Relaxed structures from a DFT study of an interstitial O2 molecule in amorphous In-Ga-Zn oxide (In:Ga:Zn = 1:3:2)

They can include metastable forms and reference structures, such as a clean host or a free molecule. Learned potentials proposed many of the starting structures, and made any amorphous part.

A periodic cell (Ga36In12O98Zn24, net moment 2 μB), relaxed in r2SCAN:
170
Lattice="12.8426 0 0 0 12.8426 0 0 0 12.8426" pbc="T T T"
O 8.329 11.795 0.066
In 2.21 3.149 0.154
O 7.064 1.375 0.314
Ga 5.951 2.874 0.326
O 4.021 8.643 0.279
Ga 10.127 12.117 0.29
Zn 10.184 7.759 0.439
O 6.358 9.919 0.411
In 8.858 2.594 0.493
In 3.528 6.513 0.466
Zn 0.165 5.978 0.619
Zn 12.063 2.898 0.667
O 7.301 4.092 0.664
O 0.708 12.145 0.703
O 10.43 3.827 0.929
O 2.245 1.323 1.243
O 1.664 7.027 1.213
O 4.414 3.023 1.277
O 0.698 4.145 1.344
O 9.721 9.414 1.319
In 4.401 10.536 1.257
Ga 7.13 12.638 1.311
In 7.284 6.1 1.363
O 11.323 6.531 1.392
Zn 1.066 8.744 1.55
Zn 7.794 9.536 1.711
O 5.321 12.51 1.876
Zn 4.088 1.21 2.032
O 10.771 12.018 1.984
Ga 10.491 5.129 2.239
O 4.22 5.814 2.296
O 6.916 7.864 2.315
O 2.505 10.282 2.385
Ga 1.011 11.38 2.36
O 8.932 1.526 2.452
O 12.667 9.94 2.452
Ga 10.862 10.176 2.486
Zn 1.03 1.662 2.735
O 11.914 1.96 2.689
O 7.74 11.493 2.659
O 8.774 5.493 2.756
Ga 10.585 0.76 2.945
Zn 5.068 4.066 2.914
Zn 0.605 4.833 3.161
O 5.024 9.836 3.247
O 6.302 2.472 3.333
O 1.133 12.704 3.602
Zn 5.983 11.467 3.671
O 11.493 4.72 3.789
Ga 3.251 6.17 3.795
Zn 5.771 7.999 3.798
O 3.468 1.741 3.856
Ga 8.057 2.216 3.94
O 1.437 6.371 3.937
O 1.098 3.142 4.077
O 6.292 5.273 4.214
O 10.169 10.124 4.166
Zn 8.891 11.618 4.365
Ga 8.118 5.206 4.482
In 3.303 9.795 4.458
O 10.205 0.242 4.634
Zn 12.018 2.944 4.555
O 3.739 4.495 4.55
Ga 2.59 0.175 4.694
O 3.926 7.634 4.724
O 4.409 12.316 4.671
In 5.412 1.327 4.885
O 8.883 3.562 4.894
O 11.767 7.564 4.907
Ga 0.747 7.595 5.148
O 1.355 9.328 5.121
Ga 2.626 3.087 5.181
Zn 10.957 5.852 5.342
O 6.9 8.449 5.35
O 7.184 11.473 5.291
O 7.51 1.369 5.527
O 9.068 6.397 5.522
Ga 10.835 9.032 5.454
Ga 5.372 4.631 5.737
O 2.407 11.494 5.859
O 2.273 1.372 6.069
O 4.885 2.863 6.223
Ga 6.455 10.003 6.176
O 4.62 10.067 6.223
Zn 11.113 0.304 6.348
Ga 8.201 7.741 6.419
Ga 0.776 10.716 6.429
O 12.016 2.251 6.468
O 1.45 6.987 6.742
Zn 3.441 7.25 6.671
O 9.479 9.028 6.713
O 11.97 9.795 6.68
Ga 4.107 11.782 6.742
Zn 8.104 3.038 6.787
O 1.833 3.749 6.838
O 6.987 4.646 6.786
O 11.95 5.126 6.852
O 5.359 0.292 6.993
O 4.49 5.646 7.029
O 12.763 12.343 7.031
In 7.583 12.705 7.143
Ga 1.042 2.071 7.234
O 9.618 12.333 7.314
Ga 11.35 3.585 7.674
Zn 10.217 10.595 7.738
Ga 5.312 1.951 7.832
O 7.087 10.647 7.78
Ga 0.54 5.811 7.858
O 7.233 7.642 8.019
O 9.56 3.512 8.072
Zn 3.275 4.43 8.083
O 9.798 6.558 8.14
O 7.14 1.848 8.231
O 1.214 10.147 8.239
In 6.32 5.802 8.342
O 3.77 8.268 8.279
Zn 12.555 8.877 8.416
O 3.643 11.576 8.522
Ga 2.96 9.874 8.697
O 1.063 1.405 8.932
O 4.147 2.879 8.881
O 9.746 7.49 8.906
O 12.46 7.073 8.982
O 1.854 5.3 9.062
In 0.11 12.251 9.112
O 12.232 3.725 9.248
In 7.026 9.31 9.336
O 11.449 10.321 9.308
O 4.764 5.796 9.706
Ga 9.145 4.09 9.772
O 11.509 0.911 9.895
Ga 4.22 7.579 9.94
O 7.571 5.149 10.006
O 5.341 0.742 10.18
Zn 7.163 1.498 10.207
Ga 12.814 2.284 10.203
O 8.52 0.032 10.261
O 3.525 9.767 10.438
O 8.763 9.886 10.494
O 6.296 10.906 10.542
Ga 4.269 2.181 10.569
O 10.172 5.392 10.603
Ga 11.659 6.496 10.56
O 5.898 8.116 10.623
In 4.424 11.722 10.553
Ga 9.946 1.073 10.758
Ga 1.865 5.716 10.817
Ga 10.557 9.691 10.8
O 8.858 2.631 10.891
O 1.054 12.063 10.967
O 2.825 7.269 11.117
Zn 5.748 5.132 11.229
Zn 8.58 6.329 11.203
Ga 7.887 11.406 11.174
O 5.598 3.204 11.384
O 10.92 8.009 11.402
O 0.186 5.812 11.537
O 2.859 1.664 11.551
Zn 2.492 9.094 11.873
O 0.316 2.459 11.989
O 11.121 11.037 12.004
O 2.933 4.818 12.058
Ga 0.14 11.026 12.194
Ga 2.111 0.162 12.484
Ga 5.815 8.353 12.479
O 0.761 9.371 12.506
O 3.551 11.8 12.501
O 10.263 1.048 12.616
O 5.649 6.429 12.724
O 8.352 7.217 12.763

A periodic cell (Ga36In12O98Zn24, net moment 2 μB), relaxed in HSE06:
170
Lattice="12.8426 0 0 0 12.8426 0 0 0 12.8426" pbc="T T T"
In 2.189 3.15 0.133
O 8.307 11.784 0.051
Ga 5.957 2.878 0.335
O 4.001 8.641 0.276
Ga 10.101 12.111 0.29
O 7.069 1.381 0.352
Zn 10.198 7.761 0.447
O 6.333 9.9 0.421
In 8.852 2.589 0.528
In 3.524 6.51 0.481
Zn 0.171 5.978 0.613
Zn 12.063 2.908 0.678
O 7.304 4.095 0.669
O 0.727 12.147 0.698
O 10.421 3.821 0.935
O 2.244 1.34 1.226
O 1.663 7.04 1.197
O 4.428 3.024 1.286
O 0.699 4.147 1.344
O 9.726 9.419 1.32
In 4.385 10.527 1.255
Ga 7.094 12.611 1.287
In 7.296 6.106 1.355
O 11.325 6.517 1.394
Zn 1.078 8.764 1.535
Zn 7.792 9.518 1.7
O 5.296 12.492 1.856
Zn 4.083 1.221 2.032
O 10.751 12.023 1.978
Ga 10.487 5.125 2.239
O 4.21 5.818 2.304
O 6.931 7.847 2.33
O 12.665 9.957 2.444
O 2.502 10.276 2.383
Ga 1.019 11.383 2.353
O 8.957 1.561 2.48
Ga 10.865 10.186 2.481
O 7.724 11.502 2.646
Zn 1.044 1.663 2.737
O 11.925 1.948 2.695
O 8.771 5.484 2.754
Ga 10.588 0.761 2.947
Zn 5.055 4.062 2.927
Zn 0.601 4.835 3.166
O 5.004 9.833 3.245
O 6.296 2.46 3.346
O 1.159 12.703 3.588
Zn 5.973 11.46 3.664
O 11.486 4.718 3.79
Ga 3.255 6.167 3.807
Zn 5.773 8.007 3.8
O 3.465 1.742 3.861
O 1.443 6.377 3.931
Ga 8.046 2.217 3.95
O 1.102 3.147 4.077
O 6.29 5.258 4.236
O 10.173 10.113 4.156
Zn 8.889 11.609 4.346
Ga 8.114 5.206 4.476
In 3.301 9.784 4.462
O 10.218 0.222 4.627
Zn 12.028 2.944 4.551
O 3.736 4.494 4.561
Ga 2.597 0.175 4.694
O 3.922 7.632 4.729
O 4.416 12.333 4.672
In 5.408 1.332 4.889
O 8.858 3.563 4.904
O 11.779 7.568 4.922
Ga 0.758 7.594 5.149
O 1.366 9.326 5.127
Ga 2.624 3.083 5.181
Zn 10.957 5.859 5.344
O 7.184 11.462 5.283
O 6.894 8.451 5.36
Ga 10.845 9.037 5.449
O 7.501 1.357 5.525
O 9.056 6.39 5.525
Ga 5.371 4.627 5.754
O 2.411 11.495 5.856
O 2.258 1.368 6.059
O 4.884 2.856 6.222
Ga 6.449 10.006 6.174
O 4.619 10.078 6.207
Zn 11.107 0.299 6.35
Ga 8.203 7.747 6.411
Ga 0.785 10.718 6.441
O 12.018 2.254 6.472
O 1.453 6.976 6.737
Zn 3.444 7.239 6.682
O 9.488 9.023 6.7
O 11.976 9.802 6.673
Ga 4.108 11.784 6.74
Zn 8.107 3.042 6.796
O 1.844 3.732 6.839
O 6.968 4.628 6.82
O 11.957 5.127 6.856
O 5.357 0.289 6.994
O 4.49 5.637 7.042
O 12.756 12.333 7.052
In 7.579 12.696 7.117
Ga 1.039 2.068 7.229
O 9.605 12.328 7.308
Ga 11.354 3.591 7.673
Zn 10.222 10.595 7.734
Ga 5.319 1.95 7.82
O 7.081 10.642 7.774
Ga 0.538 5.822 7.864
O 7.243 7.64 8.018
O 9.568 3.517 8.076
Zn 3.272 4.41 8.089
O 9.818 6.595 8.143
O 7.139 1.823 8.22
O 1.231 10.138 8.23
In 6.33 5.808 8.348
O 3.783 8.276 8.278
Zn 12.561 8.892 8.418
O 3.662 11.569 8.521
Ga 2.97 9.876 8.696
O 1.048 1.409 8.926
O 4.164 2.86 8.888
O 9.749 7.505 8.904
O 12.461 7.082 8.98
O 1.851 5.297 9.064
In 0.097 12.274 9.12
O 12.234 3.721 9.241
In 7.028 9.309 9.327
O 11.449 10.325 9.311
O 4.785 5.804 9.705
Ga 9.148 4.09 9.773
O 11.507 0.918 9.916
Ga 4.225 7.575 9.93
O 7.58 5.153 10.009
O 5.352 0.73 10.229
Zn 7.177 1.474 10.183
Ga 12.81 2.29 10.2
O 8.538 0.027 10.269
O 3.517 9.778 10.435
O 8.767 9.884 10.475
O 6.304 10.899 10.532
Ga 4.28 2.171 10.578
O 10.185 5.395 10.582
Ga 11.665 6.507 10.558
O 5.889 8.134 10.615
In 4.437 11.709 10.551
Ga 9.945 1.084 10.771
Ga 1.867 5.721 10.816
Ga 10.559 9.697 10.8
O 8.857 2.631 10.88
O 1.034 12.075 10.963
O 2.832 7.267 11.097
Zn 5.753 5.135 11.232
Zn 8.603 6.32 11.206
Ga 7.895 11.399 11.153
O 5.577 3.213 11.407
O 10.921 8.016 11.399
O 2.852 1.67 11.542
O 0.191 5.83 11.529
Zn 2.48 9.079 11.854
O 0.307 2.483 11.982
O 11.112 11.043 12.008
O 2.912 4.832 12.077
Ga 0.132 11.044 12.195
Ga 2.124 0.163 12.476
Ga 5.781 8.357 12.466
O 0.758 9.394 12.498
O 3.554 11.798 12.487
O 10.233 1.043 12.626
O 5.645 6.442 12.728
O 8.378 7.192 12.773

A periodic cell (Ga36In12O98Zn24, charge -1, net moment 1 μB), relaxed in r2SCAN:
170
Lattice="12.8426 0 0 0 12.8426 0 0 0 12.8426" pbc="T T T"
O 8.356 11.828 0.097
In 2.216 3.141 0.158
O 7.075 1.375 0.316
Ga 5.96 2.87 0.32
O 4.071 8.63 0.3
Ga 10.161 12.132 0.28
Zn 10.193 7.742 0.414
O 6.397 9.936 0.386
In 8.871 2.598 0.474
In 3.558 6.494 0.453
Zn 0.171 5.969 0.572
Zn 12.074 2.878 0.675
O 7.314 4.071 0.689
O 0.755 12.126 0.72
O 10.446 3.804 0.964
O 1.679 7.005 1.184
O 2.265 1.317 1.252
O 4.427 3.011 1.275
O 0.701 4.146 1.331
In 7.348 6.094 1.303
O 9.75 9.395 1.323
In 4.455 10.527 1.269
O 11.344 6.527 1.378
Ga 7.173 12.664 1.357
Zn 1.071 8.708 1.553
Zn 7.824 9.539 1.696
O 5.357 12.508 1.903
Zn 4.115 1.2 2.039
O 10.803 12.012 1.976
Ga 10.521 5.133 2.245
O 6.902 7.858 2.232
O 4.221 5.782 2.287
O 8.934 1.493 2.446
O 2.558 10.261 2.399
Ga 1.063 11.348 2.372
O 12.698 9.923 2.455
Ga 10.89 10.168 2.481
O 11.939 1.938 2.7
O 8.802 5.515 2.75
O 7.772 11.479 2.677
Zn 1.056 1.628 2.754
Ga 10.599 0.746 2.948
Zn 5.101 4.064 2.906
Zn 0.642 4.835 3.148
O 6.317 2.461 3.334
O 5.083 9.809 3.252
O 1.177 12.67 3.619
Zn 6.033 11.43 3.714
O 11.53 4.721 3.788
Ga 3.295 6.161 3.803
Zn 5.897 7.992 3.829
O 3.494 1.708 3.867
Ga 8.073 2.211 3.938
O 1.476 6.377 3.921
O 1.129 3.135 4.065
O 6.311 5.271 4.216
O 10.209 10.123 4.165
Zn 8.92 11.595 4.383
O 3.762 4.473 4.547
Ga 8.14 5.22 4.476
In 3.372 9.752 4.472
O 10.229 0.23 4.638
Zn 12.051 2.949 4.559
Ga 2.634 0.136 4.716
O 3.992 7.608 4.741
O 4.456 12.291 4.691
In 5.441 1.31 4.891
O 8.893 3.562 4.879
O 11.789 7.564 4.904
Ga 0.769 7.593 5.134
O 1.409 9.315 5.118
Ga 2.65 3.062 5.185
O 7.137 8.457 5.271
O 7.229 11.452 5.323
Zn 10.977 5.848 5.354
O 7.533 1.365 5.528
O 9.109 6.359 5.539
Ga 10.848 9.026 5.465
Ga 5.385 4.617 5.738
O 2.476 11.449 5.881
O 2.281 1.345 6.065
O 4.902 2.842 6.225
Ga 6.586 9.913 6.214
O 4.739 10.022 6.219
Zn 11.147 0.297 6.348
Ga 0.816 10.717 6.427
O 12.029 2.245 6.467
Ga 8.286 7.661 6.56
O 12.009 9.815 6.649
O 1.461 6.971 6.723
Zn 3.459 7.238 6.686
O 9.523 9.031 6.747
Ga 4.195 11.72 6.747
Zn 8.121 3.051 6.795
O 1.851 3.713 6.835
O 6.992 4.648 6.79
O 11.968 5.104 6.844
O 5.395 0.274 7.011
O 4.475 5.612 7.025
O 12.814 12.359 7.018
Ga 1.049 2.04 7.234
In 7.611 12.702 7.152
O 9.656 12.37 7.34
Ga 11.356 3.581 7.684
Ga 5.322 1.939 7.841
O 6.861 7.772 7.825
O 7.228 10.634 7.796
Zn 10.153 10.599 7.756
Ga 0.527 5.832 7.85
O 9.571 3.497 8.091
Zn 3.262 4.42 8.085
O 7.151 1.859 8.233
In 6.301 5.829 8.325
O 9.23 6.773 8.302
O 3.694 8.248 8.306
O 1.199 10.168 8.265
Zn 12.505 8.899 8.382
O 3.685 11.538 8.518
Ga 2.939 9.868 8.73
O 1.079 1.379 8.938
O 4.147 2.87 8.88
O 12.385 7.09 8.913
O 1.852 5.333 9.046
In 0.112 12.23 9.112
O 12.278 3.708 9.234
O 9.047 7.636 9.292
In 7.144 9.269 9.347
O 11.433 10.351 9.297
O 4.764 5.801 9.715
Ga 9.133 4.148 9.771
O 11.516 0.906 9.896
O 7.544 5.165 9.994
Ga 4.256 7.593 9.95
O 5.349 0.742 10.172
Zn 7.168 1.534 10.213
Ga 12.83 2.268 10.203
O 8.512 0.06 10.287
Ga 11.638 6.507 10.506
O 3.536 9.766 10.459
O 6.327 10.902 10.502
In 4.46 11.706 10.55
Ga 4.279 2.181 10.571
O 10.202 5.371 10.631
O 5.939 8.123 10.634
O 8.782 9.94 10.6
Ga 9.948 1.101 10.745
Ga 1.883 5.729 10.807
Ga 10.572 9.704 10.805
O 8.867 2.662 10.893
Zn 8.659 6.558 10.997
O 1.076 12.06 10.974
O 2.864 7.265 11.138
Zn 5.833 5.138 11.198
Ga 7.87 11.438 11.214
O 5.622 3.198 11.375
O 10.977 8.031 11.401
O 0.192 5.853 11.489
O 2.876 1.658 11.559
Zn 2.536 9.08 11.911
O 0.326 2.449 11.991
O 2.924 4.804 12.048
O 11.162 11.042 12.015
Ga 0.175 11.019 12.205
Ga 2.147 0.149 12.492
Ga 5.871 8.333 12.5
O 0.797 9.367 12.52
O 3.596 11.8 12.51
O 10.291 1.065 12.607
O 5.671 6.404 12.714
O 8.374 7.214 12.699

A periodic cell (Ga36In12O98Zn24, charge -1, net moment 1 μB), relaxed in HSE06:
170
Lattice="12.8426 0 0 0 12.8426 0 0 0 12.8426" pbc="T T T"
In 2.197 3.142 0.137
O 8.329 11.81 0.071
Ga 5.969 2.873 0.329
O 4.042 8.628 0.293
Ga 10.128 12.124 0.281
O 7.082 1.378 0.359
Zn 10.211 7.744 0.421
O 6.366 9.909 0.407
In 8.868 2.594 0.513
In 3.552 6.491 0.466
Zn 0.177 5.974 0.569
Zn 12.078 2.894 0.681
O 7.317 4.076 0.688
O 0.77 12.131 0.717
O 10.441 3.802 0.966
O 2.264 1.334 1.233
O 1.68 7.02 1.17
O 4.442 3.011 1.282
O 0.705 4.149 1.331
In 7.362 6.101 1.292
O 9.755 9.401 1.321
In 4.431 10.515 1.268
Ga 7.124 12.621 1.319
O 11.347 6.515 1.386
Zn 1.092 8.734 1.542
Zn 7.823 9.512 1.687
O 5.325 12.486 1.878
Zn 4.107 1.21 2.036
O 10.777 12.018 1.971
Ga 10.518 5.128 2.248
O 4.209 5.786 2.294
O 6.934 7.835 2.264
O 2.55 10.252 2.396
Ga 1.067 11.354 2.366
O 8.97 1.544 2.478
O 12.696 9.942 2.45
Ga 10.892 10.178 2.477
O 11.953 1.929 2.708
O 8.797 5.498 2.748
O 7.752 11.49 2.661
Zn 1.071 1.633 2.756
Zn 5.089 4.063 2.918
Ga 10.605 0.751 2.951
Zn 0.635 4.837 3.153
O 6.314 2.456 3.346
O 5.06 9.804 3.25
O 1.204 12.671 3.605
Zn 6.022 11.421 3.706
O 11.523 4.72 3.793
Ga 3.294 6.158 3.813
Zn 5.897 7.995 3.834
O 3.493 1.711 3.87
Ga 8.065 2.217 3.948
O 1.479 6.384 3.917
O 1.134 3.143 4.066
O 6.307 5.261 4.237
O 10.209 10.11 4.155
Zn 8.919 11.59 4.36
Ga 8.136 5.222 4.471
In 3.369 9.74 4.477
O 10.245 0.209 4.63
Zn 12.061 2.949 4.557
O 3.758 4.474 4.558
Ga 2.642 0.138 4.716
O 3.985 7.605 4.745
O 4.465 12.31 4.689
In 5.439 1.318 4.891
O 8.867 3.566 4.897
O 11.798 7.568 4.923
Ga 0.777 7.593 5.137
O 1.42 9.312 5.127
Ga 2.647 3.06 5.185
O 7.121 8.454 5.293
O 7.232 11.441 5.312
Zn 10.976 5.856 5.361
O 7.524 1.351 5.521
O 9.097 6.359 5.539
Ga 10.856 9.034 5.463
Ga 5.383 4.615 5.753
O 2.48 11.453 5.875
O 2.267 1.343 6.054
O 4.9 2.837 6.22
Ga 6.579 9.919 6.21
O 4.736 10.034 6.202
Zn 11.14 0.293 6.351
Ga 0.825 10.72 6.438
O 12.031 2.249 6.472
Ga 8.291 7.67 6.557
O 12.016 9.82 6.644
O 1.464 6.96 6.719
Zn 3.459 7.225 6.696
O 9.528 9.036 6.737
Ga 4.196 11.723 6.743
Zn 8.126 3.058 6.805
O 1.861 3.696 6.838
O 6.973 4.632 6.82
O 11.973 5.107 6.853
O 5.394 0.272 7.009
O 4.476 5.604 7.039
O 12.807 12.349 7.036
In 7.606 12.694 7.125
Ga 1.046 2.037 7.231
O 9.64 12.363 7.332
Ga 11.361 3.586 7.686
Ga 5.33 1.94 7.825
O 6.885 7.758 7.841
O 7.204 10.635 7.793
Zn 10.162 10.6 7.759
Ga 0.527 5.841 7.857
O 9.581 3.501 8.099
Zn 3.261 4.398 8.093
O 7.149 1.839 8.22
In 6.313 5.828 8.334
O 9.253 6.784 8.305
O 3.709 8.255 8.304
O 1.217 10.163 8.257
Zn 12.515 8.912 8.383
O 3.707 11.531 8.515
Ga 2.951 9.871 8.728
O 1.066 1.378 8.931
O 4.164 2.847 8.887
O 12.398 7.1 8.917
O 1.851 5.327 9.049
In 0.102 12.246 9.119
O 12.286 3.7 9.227
O 9.064 7.627 9.28
In 7.136 9.27 9.337
O 11.443 10.358 9.302
O 4.785 5.8 9.716
Ga 9.14 4.149 9.776
O 11.516 0.909 9.916
Ga 4.257 7.579 9.936
O 7.555 5.169 9.999
O 5.364 0.727 10.223
Zn 7.182 1.523 10.19
Ga 12.829 2.269 10.2
O 8.529 0.063 10.283
Ga 11.644 6.519 10.503
O 3.522 9.782 10.457
O 6.331 10.888 10.506
In 4.472 11.694 10.55
Ga 4.294 2.168 10.579
O 10.221 5.371 10.616
O 5.923 8.138 10.624
O 8.791 9.947 10.556
Ga 9.948 1.114 10.759
Ga 1.881 5.733 10.806
Ga 10.575 9.71 10.802
O 8.867 2.663 10.885
Zn 8.685 6.555 10.996
O 1.054 12.073 10.973
O 2.868 7.261 11.117
Zn 5.845 5.139 11.204
Ga 7.884 11.439 11.175
O 5.606 3.204 11.396
O 10.977 8.04 11.395
O 2.871 1.664 11.549
O 0.195 5.872 11.483
Zn 2.515 9.064 11.885
O 0.319 2.47 11.983
O 11.15 11.048 12.018
O 2.904 4.818 12.067
Ga 0.163 11.038 12.209
Ga 2.156 0.15 12.483
Ga 5.824 8.341 12.479
O 0.791 9.391 12.515
O 3.595 11.799 12.496
O 10.257 1.056 12.617
O 5.667 6.422 12.72
O 8.406 7.187 12.705

A periodic cell (Ga36In12O98Zn24, charge -2), relaxed in r2SCAN:
170
Lattice="12.8426 0 0 0 12.8426 0 0 0 12.8426" pbc="T T T"
In 2.243 3.12 0.115
O 8.388 11.889 0.211
O 7.057 1.377 0.292
Ga 5.935 2.868 0.276
Ga 10.201 12.163 0.256
In 8.844 2.607 0.407
Zn 10.168 7.719 0.372
Zn 0.109 5.805 0.465
In 3.502 6.483 0.466
O 4.021 8.65 0.451
O 6.414 9.912 0.458
Zn 12.064 2.755 0.647
O 7.298 4.06 0.635
O 0.79 12.069 0.721
O 10.463 3.764 0.895
O 1.566 6.918 1.114
O 2.247 1.304 1.215
O 4.392 2.998 1.23
O 0.682 4.069 1.285
In 7.375 6.061 1.29
O 11.346 6.499 1.341
O 9.771 9.361 1.331
In 4.537 10.605 1.345
Zn 0.696 8.499 1.384
Ga 7.26 12.76 1.509
Zn 7.847 9.548 1.76
O 10.861 12.007 1.941
Zn 4.115 1.168 1.965
O 5.428 12.555 1.965
Ga 10.535 5.079 2.192
O 4.159 5.744 2.289
O 7.036 7.805 2.316
O 8.878 1.396 2.369
O 12.72 9.874 2.402
Ga 1.119 11.292 2.372
Ga 10.901 10.182 2.461
O 2.749 10.511 2.527
Zn 1.042 1.569 2.726
O 11.914 1.902 2.667
O 8.799 5.314 2.715
O 7.796 11.453 2.773
Ga 10.578 0.706 2.935
Zn 5.094 4.064 2.871
Zn 0.684 4.816 3.076
O 6.288 2.496 3.261
O 5.204 9.72 3.289
O 1.119 12.635 3.633
O 11.566 4.658 3.719
O 3.469 1.642 3.809
Ga 8.002 2.092 3.886
Ga 3.321 6.133 3.853
O 1.502 6.347 3.881
Zn 5.989 7.907 3.899
Zn 6.137 11.285 3.923
O 1.135 3.108 4.009
O 6.32 5.271 4.184
O 10.264 10.167 4.155
Zn 12.076 2.901 4.537
Ga 8.143 5.103 4.452
In 3.471 9.744 4.467
Zn 8.89 11.576 4.494
O 10.223 0.236 4.627
O 3.785 4.424 4.554
Ga 2.622 0.077 4.69
O 4.455 12.212 4.711
In 5.379 1.274 4.774
O 4.039 7.577 4.761
O 11.866 7.586 4.777
O 8.726 3.387 4.967
O 1.506 9.336 5.046
O 7.424 0.832 5.097
Ga 2.628 3.045 5.146
Ga 0.843 7.633 5.062
Zn 11.163 5.838 5.256
O 9.278 6.206 5.38
Ga 10.978 9.069 5.401
O 7.085 8.129 5.528
O 7.269 11.02 5.491
Ga 5.418 4.639 5.743
O 2.486 11.467 5.937
O 2.304 1.335 6.021
O 5.089 2.815 6.172
Zn 11.13 0.249 6.339
O 4.733 9.971 6.291
Ga 8.561 7.511 6.419
Ga 0.851 10.764 6.428
O 12.04 2.279 6.457
O 1.503 6.967 6.636
Ga 6.527 9.548 6.612
O 12.171 9.765 6.556
Zn 3.507 7.33 6.732
O 9.691 8.911 6.689
O 1.886 3.688 6.805
O 7.03 4.815 6.764
O 12.013 5.148 6.85
Ga 4.209 11.684 6.76
Zn 8.133 3.228 6.907
O 5.423 0.226 7.017
O 4.491 5.658 6.993
O 12.821 12.414 6.971
In 7.566 12.606 7.009
Ga 1.064 2.019 7.201
O 9.605 12.354 7.258
Ga 11.401 3.624 7.69
Ga 5.358 1.911 7.809
Ga 0.559 5.942 7.824
Zn 9.642 10.524 7.862
Zn 3.287 4.475 8.042
O 6.113 8.212 8.043
O 7.553 10.558 7.959
O 7.229 1.855 8.075
O 9.615 3.579 8.118
O 8.519 6.789 8.16
In 6.367 6.098 8.276
Zn 12.348 8.996 8.343
O 3.321 8.241 8.415
O 1.091 10.317 8.361
O 3.686 11.549 8.538
O 4.164 2.893 8.794
Ga 2.82 9.943 8.837
O 1.101 1.367 8.909
O 12.395 7.178 8.873
O 1.86 5.369 9.011
In 0.091 12.24 9.075
O 8.723 7.801 9.219
O 11.19 10.36 9.205
O 12.294 3.703 9.253
In 7.075 9.29 9.571
O 4.793 5.881 9.657
Ga 9.089 4.213 9.783
O 11.526 0.905 9.853
Ga 4.247 7.65 9.914
O 5.384 0.819 10.027
O 7.485 5.163 10.021
Zn 7.238 1.477 10.07
Ga 0.019 2.252 10.177
O 8.552 0.03 10.342
Ga 11.623 6.574 10.442
Ga 4.292 2.236 10.5
O 10.163 5.489 10.526
O 3.484 9.878 10.535
O 6.306 11.015 10.597
In 4.441 11.798 10.564
Ga 9.977 1.114 10.724
O 8.87 2.66 10.84
Ga 1.89 5.786 10.771
O 5.814 8.178 10.807
Ga 10.51 9.727 10.798
Zn 8.596 6.694 10.868
O 8.714 9.924 10.86
O 1.067 12.089 10.968
Zn 5.811 5.203 11.17
O 2.897 7.286 11.185
O 5.551 3.265 11.366
O 0.17 5.864 11.397
O 10.973 8.065 11.381
Ga 7.847 11.48 11.356
O 2.919 1.642 11.506
O 0.353 2.379 11.969
O 2.88 4.814 12.018
Zn 2.577 9.093 11.996
O 11.176 11.069 11.979
Ga 0.184 11.016 12.181
O 0.763 9.338 12.439
Ga 2.142 0.149 12.47
O 3.651 11.883 12.546
O 10.339 1.097 12.583
Ga 5.792 8.317 12.639
O 8.4 7.128 12.671
O 5.637 6.388 12.793
